Relaxed point defects in ZrNi4Cd (F-43m)

Each is one defect in a periodic cell, named by the atoms that it adds and removes. Nearby atoms may have rearranged, and its site needn't be the most stable one. Unless it was free, the lattice is the bulk crystal's, which may come from another functional.

One interstitial C atom (CCd8Ni32Zr8), relaxed in r2SCAN with the lattice free:
49
Lattice="6.8518 0 -6.8518 -6.8984 -6.8984 -0.0466 0 6.8518 -6.8518" pbc="T T T"
Zr 3.625 3.621 -13.486
Cd 1.693 1.689 -12.027
Cd 5.24 5.235 -11.871
Ni 0.838 -0.881 -11.136
Ni -0.876 0.834 -11.136
Ni 4.274 2.546 -11.098
Ni 2.551 4.27 -11.098
Zr 3.389 -0.035 -10.29
Zr -0.031 3.385 -10.29
Ni -0.876 -0.881 -9.421
Ni 0.833 0.828 -9.427
Ni 2.555 2.551 -9.421
Ni 4.28 4.276 -9.411
Cd 1.693 -1.772 -8.566
Cd -1.768 1.689 -8.566
Cd 5.09 1.685 -8.57
Cd 1.69 5.085 -8.57
Ni 0.648 -4.383 -7.786
Ni -4.379 0.643 -7.786
Ni -0.91 -2.608 -7.726
Ni -2.603 -0.915 -7.726
Ni 4.274 -0.843 -7.708
Ni 2.555 0.834 -7.704
Ni 0.838 2.551 -7.704
Ni -0.839 4.27 -7.708
Zr -3.475 -3.48 -6.883
Zr -0.031 -0.035 -6.87
Ni -0.91 -4.323 -6.011
Ni 0.811 -2.607 -6.01
Ni -4.319 -0.915 -6.011
Ni 2.551 -0.843 -5.985
Ni -2.603 0.806 -6.01
Ni 4.28 0.844 -5.979
Ni -0.839 2.546 -5.985
Ni 0.849 4.276 -5.979
Cd -1.755 -1.76 -5.163
Cd 1.69 1.685 -5.17
Ni -2.603 -4.323 -4.318
Ni -4.319 -2.608 -4.318
Ni 0.808 -0.903 -4.306
Ni -0.898 0.804 -4.306
Zr 3.403 -0.037 -3.44
Zr -0.032 3.399 -3.44
Ni -4.379 -4.383 -2.76
Ni -2.603 -2.607 -2.597
Ni -0.898 -0.903 -2.599
Ni 0.782 0.777 -2.626
C -4.439 -4.443 -0.994
Zr -0.032 -0.037 -0.004
